Relaxed crystal structures

La2Yb2Te5 (I4/mmm), relaxed in r2SCAN+rVV10:
{"group": "I4/mmm", "cell": {"a": 4.492, "c": 31.596}, "sites": [["La", "4e", 0, 0, 0.3023], ["Yb", "4e", 0, 0, 0.0914], ["Te", "2a", 0, 0, 0], ["Te", "4e", 0, 0, 0.1963], ["Te", "4e", 0, 0, 0.4015]]}

La2Yb2Te5 (C2/m), relaxed in r2SCAN+rVV10:
{"group": "C2/m", "cell": {"a": 14.679, "b": 4.519, "c": 11.289, "beta": 120.4}, "sites": [["La", "4i", 0.2133, 0, 0.8065], ["Yb", "4i", 0.4012, 0, 0.5975], ["Te", "4i", 0.1951, 0, 0.3092], ["Te", "4i", 0.4011, 0, 0.1145], ["Te", "2c", 0, 0, 0.5]]}

La2Yb2Te5 (Pnma), relaxed in r2SCAN+rVV10:
{"group": "Pnma", "cell": {"a": 8.69, "b": 4.468, "c": 30.402}, "sites": [["La", "4c", 0.7576, 0.25, 0.5242], ["La", "4c", 0.3763, 0.75, 0.6238], ["Yb", "4c", 0.9033, 0.75, 0.6526], ["Yb", "4c", 0.6534, 0.25, 0.7438], ["Te", "4c", 0.3856, 0.25, 0.5439], ["Te", "4c", 0.9919, 0.75, 0.5564], ["Te", "4c", 0.6589, 0.25, 0.6404], ["Te", "4c", 0.1433, 0.25, 0.6574], ["Te", "4c", 0.4033, 0.75, 0.7431]]}

La2Yb2Te5 (Pmc21), relaxed in r2SCAN+rVV10:
{"group": "Pmc2_1", "cell": {"a": 4.48, "b": 60.674, "c": 8.643}, "sites": [["La", "2b", 0.5, 0.0129, 0.8599], ["La", "2a", 0, 0.0603, 0.2556], ["La", "2b", 0.5, 0.085, 0.7208], ["La", "2a", 0, 0.1323, 0.1155], ["La", "2a", 0, 0.1576, 0.6134], ["La", "2b", 0.5, 0.206, 0.2289], ["La", "2a", 0, 0.2296, 0.755], ["La", "2b", 0.5, 0.2798, 0.358], ["Yb", "2b", 0.5, 0.2951, 0.8824], ["Yb", "2a", 0, 0.3444, 0.6311], ["Yb", "2a", 0, 0.3474, 0.137], ["Yb", "2b", 0.5, 0.3964, 0.385], ["Yb", "2b", 0.5, 0.3975, 0.8832], ["Yb", "2a", 0, 0.4483, 0.6337], ["Yb", "2a", 0, 0.4491, 0.1343], ["Yb", "2b", 0.5, 0.4998, 0.384], ["Te", "2a", 0, 0.009, 0.144], ["Te", "2b", 0.5, 0.0411, 0.4868], ["Te", "2a", 0, 0.0528, 0.8685], ["Te", "2b", 0.5, 0.0927, 0.1077], ["Te", "2a", 0, 0.1046, 0.4893], ["Te", "2b", 0.5, 0.1367, 0.8328], ["Te", "2b", 0.5, 0.1545, 0.3309], ["Te", "2a", 0, 0.1871, -0.0036], ["Te", "2b", 0.5, 0.1979, 0.6098], ["Te", "2a", 0, 0.2404, 0.3786], ["Te", "2b", 0.5, 0.2474, 0.9852], ["Te", "2a", 0, 0.2917, 0.635], ["Te", "2a", 0, 0.2982, 0.1276], ["Te", "2b", 0.5, 0.3446, 0.385], ["Te", "2b", 0.5, 0.3466, 0.8825], ["Te", "2a", 0, 0.3969, 0.634], ["Te", "2a", 0, 0.3982, 0.1342], ["Te", "2b", 0.5, 0.4484, 0.3841], ["Te", "2b", 0.5, 0.4489, 0.8839], ["Te", "2a", 0, 0.4997, 0.634]]}

La2Yb2Te5 (Cmcm), relaxed in r2SCAN+rVV10:
{"group": "Cmcm", "cell": {"a": 4.426, "b": 14.673, "c": 18.945}, "sites": [["La", "4a", 0, 0, 0], ["La", "4c", 0, 0.5182, 0.25], ["Yb", "8f", 0, 0.2717, 0.1056], ["Te", "4c", 0, 0.1756, 0.25], ["Te", "8f", 0, 0.6413, 0.0518], ["Te", "8f", 0, 0.9077, 0.1513]]}

La2Yb2Te5 (Pnma), relaxed in r2SCAN+rVV10:
{"group": "Pnma", "cell": {"a": 22.521, "b": 4.485, "c": 11.586}, "sites": [["La", "4c", 0.2808, 0.25, 0.8296], ["La", "4c", 0.3931, 0.25, 0.5031], ["Yb", "4c", 0.3755, 0.75, 0.1338], ["Yb", "4c", 0.4806, 0.75, 0.8254], ["Te", "4c", 0.2529, 0.75, 0.0326], ["Te", "4c", 0.3645, 0.75, 0.6949], ["Te", "4c", 0.4712, 0.75, 0.3453], ["Te", "4c", 0.3211, 0.25, 0.2698], ["Te", "4c", 0.4214, 0.25, 0.9743]]}

La2Yb2Te5 (P-4m2), relaxed in r2SCAN+rVV10:
{"group": "P-4m2", "cell": {"a": 4.424, "c": 15.439}, "sites": [["La", "2g", 0, 0.5, 0.1535], ["Yb", "2g", 0, 0.5, 0.5946], ["Te", "1a", 0, 0, 0], ["Te", "2g", 0, 0.5, 0.7915], ["Te", "2g", 0, 0.5, 0.3927]]}

La2Te3 (P-4m2), no spin, relaxed in r2SCAN+rVV10:
{"group": "P-4m2", "cell": {"a": 4.451, "c": 9.018}, "sites": [["La", "2g", 0, 0.5, 0.2632], ["Te", "1a", 0, 0, 0], ["Te", "2g", 0, 0.5, 0.6349]]}

La2Yb2Te5 (P21/m), relaxed in r2SCAN+rVV10:
{"group": "P2_1/m", "cell": {"a": 8.592, "b": 4.495, "c": 62.323, "beta": 90.66}, "sites": [["La", "2e", 0.2339, 0.75, 0.0121], ["La", "2e", 0.6352, 0.25, 0.0581], ["La", "2e", 0.1344, 0.25, 0.0831], ["La", "2e", 0.7512, 0.75, 0.1309], ["La", "2e", 0.2917, 0.25, 0.1521], ["La", "2e", 0.8387, 0.75, 0.2013], ["La", "2e", 0.354, 0.25, 0.2593], ["La", "2e", 0.8556, 0.25, 0.2645], ["Yb", "2e", 0.1119, 0.75, 0.3253], ["Yb", "2e", 0.6086, 0.75, 0.3253], ["Yb", "2e", 0.3644, 0.25, 0.3745], ["Yb", "2e", 0.8645, 0.25, 0.3742], ["Yb", "2e", 0.1186, 0.75, 0.4252], ["Yb", "2e", 0.6188, 0.75, 0.4252], ["Yb", "2e", 0.3729, 0.25, 0.4749], ["Yb", "2e", 0.8729, 0.25, 0.4749], ["Te", "2e", 0.6223, 0.75, 0.0193], ["Te", "2e", 1.0037, 0.25, 0.031], ["Te", "2e", 0.3506, 0.75, 0.0623], ["Te", "2e", 0.8501, 0.75, 0.08], ["Te", "2e", 0.52, 0.25, 0.1109], ["Te", "2e", 0.1335, 0.75, 0.1221], ["Te", "2e", 0.9098, 0.25, 0.1638], ["Te", "2e", 0.5083, 0.75, 0.1715], ["Te", "2e", 0.0811, 0.25, 0.2228], ["Te", "2e", 0.6212, 0.25, 0.224], ["Te", "2e", 0.1136, 0.75, 0.2765], ["Te", "2e", 0.5983, 0.75, 0.2767], ["Te", "2e", 0.3601, 0.25, 0.3248], ["Te", "2e", 0.8602, 0.25, 0.3238], ["Te", "2e", 0.1141, 0.75, 0.3754], ["Te", "2e", 0.6149, 0.75, 0.3754], ["Te", "2e", 0.3687, 0.25, 0.425], ["Te", "2e", 0.8687, 0.25, 0.4249], ["Te", "2e", 0.1229, 0.75, 0.4751], ["Te", "2e", 0.6229, 0.75, 0.4751]]}

La2Yb2Te5 (Cmcm), relaxed in r2SCAN:
{"group": "Cmcm", "cell": {"a": 4.446, "b": 14.793, "c": 19.155}, "sites": [["La", "4a", 0, 0, 0], ["La", "4c", 0, 0.5154, 0.25], ["Yb", "8f", 0, 0.27, 0.1065], ["Te", "4c", 0, 0.1721, 0.25], ["Te", "8f", 0, 0.6416, 0.0498], ["Te", "8f", 0, 0.9075, 0.1507]]}

La2Te3 (Pnma), no spin, relaxed in r2SCAN+rVV10:
{"group": "Pnma", "cell": {"a": 8.484, "b": 4.555, "c": 17.684}, "sites": [["La", "4c", 0.7676, 0.25, 0.5425], ["La", "4c", 0.1334, 0.25, 0.204], ["Te", "4c", 0.0024, 0.25, 0.3898], ["Te", "4c", 0.3773, 0.25, 0.5676], ["Te", "4c", 0.6535, 0.25, 0.7192]]}

La2Yb2Te5 (Pnma), relaxed in r2SCAN+rVV10:
{"group": "Pnma", "cell": {"a": 12.551, "b": 4.505, "c": 20.648}, "sites": [["La", "4c", 0.3089, 0.25, 0.5014], ["La", "4c", 0.0023, 0.75, 0.6128], ["Yb", "4c", 0.5196, 0.75, 0.6676], ["Yb", "4c", 0.2675, 0.25, 0.7375], ["Te", "4c", 0.8791, 0.25, 0.526], ["Te", "4c", 0.5433, 0.25, 0.5692], ["Te", "4c", 0.2762, 0.75, 0.6297], ["Te", "4c", 0.7601, 0.75, 0.6625], ["Te", "4c", 0.0175, 0.25, 0.7276]]}

La2Yb2Te5 (Pmc21), relaxed in r2SCAN+rVV10:
{"group": "Pmc2_1", "cell": {"a": 4.485, "b": 41.759, "c": 12.488}, "sites": [["La", "2b", 0.5, 0.0182, 0.5238], ["La", "2a", 0, 0.072, 0.8173], ["La", "2b", 0.5, 0.074, 0.204], ["La", "2a", 0, 0.126, 0.4974], ["La", "2a", 0, 0.164, 0.9988], ["La", "2b", 0.5, 0.2156, 0.703], ["La", "2a", 0, 0.2166, 0.3144], ["La", "2b", 0.5, 0.2768, 0.01], ["Yb", "2b", 0.5, 0.2974, 0.5214], ["Yb", "2a", 0, 0.3386, 0.2694], ["Yb", "2a", 0, 0.3455, 0.7684], ["Yb", "2b", 0.5, 0.3916, 0.0193], ["Yb", "2b", 0.5, 0.399, 0.5181], ["Yb", "2a", 0, 0.4456, 0.2681], ["Yb", "2a", 0, 0.4495, 0.769], ["Yb", "2b", 0.5, 0.4974, 0.0187], ["Te", "2b", 0.5, 0.0142, 0.7835], ["Te", "2a", 0, 0.0367, 0.0566], ["Te", "2a", 0, 0.0562, 0.3876], ["Te", "2b", 0.5, 0.0887, 0.6324], ["Te", "2b", 0.5, 0.1097, 0.966], ["Te", "2a", 0, 0.1326, 0.2378], ["Te", "2a", 0, 0.1586, 0.7397], ["Te", "2b", 0.5, 0.1801, 0.4605], ["Te", "2b", 0.5, 0.2064, 0.1288], ["Te", "2a", 0, 0.2344, 0.891], ["Te", "2a", 0, 0.2492, 0.5475], ["Te", "2b", 0.5, 0.2851, 0.277], ["Te", "2b", 0.5, 0.2972, 0.7632], ["Te", "2a", 0, 0.3377, 0.0207], ["Te", "2a", 0, 0.3485, 0.5167], ["Te", "2b", 0.5, 0.393, 0.2677], ["Te", "2b", 0.5, 0.3979, 0.7696], ["Te", "2a", 0, 0.4449, 0.0187], ["Te", "2a", 0, 0.4506, 0.5183], ["Te", "2b", 0.5, 0.4982, 0.2686]]}

La2Te3 (Pnma), no spin, relaxed in r2SCAN+rVV10:
{"group": "Pnma", "cell": {"a": 12.473, "b": 4.524, "c": 12.114}, "sites": [["La", "4c", 0.3058, 0.25, 0.5022], ["La", "4c", 0.9873, 0.25, 0.3133], ["Te", "4c", 0.0456, 0.25, 0.8753], ["Te", "4c", 0.8789, 0.25, 0.557], ["Te", "4c", 0.2277, 0.25, 0.2016]]}

La2Yb2Te5 (Pnma), relaxed in r2SCAN+rVV10:
{"group": "Pnma", "cell": {"a": 13.343, "b": 4.476, "c": 20.24}, "sites": [["La", "4c", 0.3098, 0.25, 0.5082], ["Yb", "4c", -0.0264, 0.75, 0.5999], ["La", "4c", 0.5315, 0.75, 0.6776], ["Yb", "4c", 0.2712, 0.25, 0.7368], ["Te", "4c", 0.8712, 0.25, 0.5139], ["Te", "4c", 0.549, 0.25, 0.5668], ["Te", "4c", 0.3016, 0.75, 0.6333], ["Te", "4c", 0.7622, 0.75, 0.6604], ["Te", "4c", 0.0283, 0.25, 0.7072]]}

La2Yb2Te5 (C2/m), relaxed in r2SCAN:
{"group": "C2/m", "cell": {"a": 14.869, "b": 4.552, "c": 11.4, "beta": 120.71}, "sites": [["La", "4i", 0.2146, 0, 0.8059], ["Yb", "4i", 0.402, 0, 0.5985], ["Te", "4i", 0.1958, 0, 0.3105], ["Te", "4i", 0.3976, 0, 0.1164], ["Te", "2c", 0, 0, 0.5]]}

La2Yb2Te5 (P21/m), relaxed in r2SCAN+rVV10:
{"group": "P2_1/m", "cell": {"a": 14.31, "b": 4.373, "c": 19.242, "beta": 89.96}, "sites": [["La", "2e", 0.0007, 0.25, 0.1294], ["La", "2e", 0.0041, 0.25, 0.3731], ["La", "2e", 0.5287, 0.25, 0.8995], ["La", "2e", 0.7172, 0.25, 0.255], ["Yb", "2e", 0.2419, 0.25, 0.9936], ["Yb", "2e", 0.2484, 0.25, 0.5084], ["Yb", "2e", 0.5288, 0.25, 0.5939], ["Yb", "2e", 0.7086, 0.25, 0.7445], ["Te", "2e", 0.1647, 0.25, 0.6524], ["Te", "2e", 0.1696, 0.25, 0.8456], ["Te", "2e", 0.3179, 0.25, 0.1436], ["Te", "2e", 0.3283, 0.25, 0.3619], ["Te", "2e", 0.4525, 0.25, 0.7456], ["Te", "2e", 0.6143, 0.25, 0.4416], ["Te", "2e", 0.6208, 0.25, 0.0555], ["Te", "2e", 0.8928, 0.25, 0.529], ["Te", "2e", 0.8962, 0.25, 0.9692], ["Te", "2e", 0.9232, 0.25, 0.7495]]}
